Relaxed surfaces of CoRuSiP (Pmn21)

Miller indices refer to the conventional cell with roughly a = 3.0 Å, b = 5.4 Å, c = 6.1 Å. A slab's termination, or an adsorbate's site, needn't be the most stable one. Unless it was free, the lattice is the bulk crystal's, which may come from another functional.

A (011) slab (6 Co, 6 P, 6 Ru and 6 Si atoms), relaxed in r2SCAN with the first 12 atoms held:
24
Lattice="3.0436 0 0 0 8.1018 0 0 0 25.5407" pbc="T T F"
P 0 5.331 6.189
Si 0 0.854 6.594
Ru 1.522 7.05 6.735
Ru 0 3.15 6.931
Co 1.522 1.289 8.434
Co 0 5.376 8.427
P 1.522 3.65 8.552
Si 1.522 7.11 9.036
P 0 0.894 9.982
Si 0 4.445 10.599
Ru 1.522 2.623 10.743
Ru 0 6.75 10.829
Co 0 0.805 12.417
Co 1.522 4.886 12.437
P 1.522 7.299 12.629
Si 1.522 2.6 13.052
P 0 4.488 14.024
Ru 1.522 6.192 14.745
Si 0 8.039 14.659
Ru 0 2.259 14.866
Co 1.522 0.43 16.321
Co 0 4.459 16.415
P 1.522 2.739 16.661
Si 1.522 6.304 17.081

A (011) slab with NH3 added as an adsorbate (12 Co, 3 H, 1 N, 12 P, 12 Ru and 12 Si atoms), relaxed in r2SCAN with the first 24 atoms held:
52
Lattice="6.0872 0 0 0 8.1018 0 0 0 25.5407" pbc="T T F"
P 0 5.331 6.189
P 3.044 5.331 6.189
Si 0 0.854 6.594
Si 3.044 0.854 6.594
Ru 1.522 7.05 6.735
Ru 4.565 7.05 6.735
Ru 0 3.15 6.931
Ru 3.044 3.15 6.931
Co 1.522 1.289 8.434
Co 4.565 1.289 8.434
Co 0 5.376 8.427
Co 3.044 5.376 8.427
P 1.522 3.65 8.552
P 4.565 3.65 8.552
Si 1.522 7.11 9.036
Si 4.565 7.11 9.036
P 0 0.894 9.982
P 3.044 0.894 9.982
Si 0 4.445 10.599
Si 3.044 4.445 10.599
Ru 1.522 2.623 10.743
Ru 4.565 2.623 10.743
Ru 0 6.75 10.829
Ru 3.044 6.75 10.829
Co 0 0.809 12.399
Co 3.044 0.79 12.392
Co 1.523 4.909 12.472
Co 4.565 4.909 12.472
P 1.521 7.288 12.627
P 4.566 7.288 12.627
Si 1.513 2.598 13.042
Si 4.574 2.598 13.042
P 0 4.478 14.032
P 3.044 4.467 14.025
Si 3.044 8.044 14.577
Si 0 8.08 14.572
Ru 3.044 2.231 14.801
Ru 1.516 6.223 14.803
Ru 4.571 6.223 14.803
Ru 0 2.268 14.861
Co 1.554 0.411 16.329
Co 4.533 0.411 16.329
Co 3.044 4.38 16.33
P 1.586 2.75 16.629
P 4.501 2.75 16.629
Co 0 4.381 16.55
Si 0 6.807 16.712
Si 3.044 6.695 16.793
N 0 4.422 18.576
H 0 3.475 18.942
H 0.827 4.894 18.927
H 5.26 4.894 18.927

A (011) slab with NH3 added as an adsorbate (12 Co, 3 H, 1 N, 12 P, 12 Ru and 12 Si atoms), relaxed in r2SCAN with the first 24 atoms held:
52
Lattice="6.0872 0 0 0 8.1018 0 0 0 25.5407" pbc="T T F"
P 0 5.331 6.189
P 3.044 5.331 6.189
Si 0 0.854 6.594
Si 3.044 0.854 6.594
Ru 1.522 7.05 6.735
Ru 4.565 7.05 6.735
Ru 0 3.15 6.931
Ru 3.044 3.15 6.931
Co 1.522 1.289 8.434
Co 4.565 1.289 8.434
Co 0 5.376 8.427
Co 3.044 5.376 8.427
P 1.522 3.65 8.552
P 4.565 3.65 8.552
Si 1.522 7.11 9.036
Si 4.565 7.11 9.036
P 0 0.894 9.982
P 3.044 0.894 9.982
Si 0 4.445 10.599
Si 3.044 4.445 10.599
Ru 1.522 2.623 10.743
Ru 4.565 2.623 10.743
Ru 0 6.75 10.829
Ru 3.044 6.75 10.829
Co 0 0.802 12.393
Co 3.044 0.802 12.378
Co 1.512 4.912 12.48
Co 4.575 4.912 12.48
P 1.519 7.292 12.628
P 4.568 7.292 12.628
Si 1.517 2.597 13.044
Si 4.57 2.597 13.044
P 0 4.485 14.047
P 3.044 4.472 14.016
Si 3.044 8.068 14.54
Si 0 8.075 14.593
Ru 3.044 2.233 14.807
Ru 0 2.25 14.841
Ru 1.511 6.248 14.809
Ru 4.576 6.248 14.809
Co 1.567 0.446 16.321
Co 4.52 0.446 16.322
Co 3.044 4.402 16.268
Co 0 4.43 16.36
P 1.534 2.816 16.623
P 4.553 2.816 16.622
Si 3.043 6.765 16.749
Si 0.001 6.768 16.804
N 3.044 6.366 18.711
H 2.212 5.821 18.93
H 3.873 5.812 18.922
H 3.053 7.225 19.255

A (011) slab (12 Co, 12 P, 12 Ru and 12 Si atoms), relaxed in r2SCAN with the first 24 atoms held:
48
Lattice="6.0872 0 0 0 8.1018 0 0 0 25.5407" pbc="T T F"
P 0 5.331 6.189
P 3.044 5.331 6.189
Si 0 0.854 6.594
Si 3.044 0.854 6.594
Ru 1.522 7.05 6.735
Ru 4.565 7.05 6.735
Ru 0 3.15 6.931
Ru 3.044 3.15 6.931
Co 1.522 1.289 8.434
Co 4.565 1.289 8.434
Co 0 5.376 8.427
Co 3.044 5.376 8.427
P 1.522 3.65 8.552
P 4.565 3.65 8.552
Si 1.522 7.11 9.036
Si 4.565 7.11 9.036
P 0 0.894 9.982
P 3.044 0.894 9.982
Si 0 4.445 10.599
Si 3.044 4.445 10.599
Ru 1.522 2.623 10.743
Ru 4.565 2.623 10.743
Ru 0 6.75 10.829
Ru 3.044 6.75 10.829
Co 0 0.803 12.393
Co 3.044 0.803 12.393
Co 1.523 4.904 12.472
Co 4.565 4.904 12.472
P 1.522 7.293 12.626
P 4.565 7.293 12.626
Si 1.522 2.597 13.045
Si 4.565 2.597 13.045
P 0 4.48 14.031
P 3.044 4.48 14.032
Si 0 8.07 14.582
Si 3.044 8.07 14.582
Ru 0 2.247 14.835
Ru 3.044 2.248 14.835
Ru 1.522 6.24 14.786
Ru 4.565 6.24 14.786
Co 1.522 0.439 16.332
Co 4.565 0.439 16.332
Co 0 4.424 16.338
Co 3.044 4.425 16.337
P 1.522 2.801 16.628
P 4.566 2.801 16.628
Si 0 6.744 16.768
Si 3.044 6.745 16.768
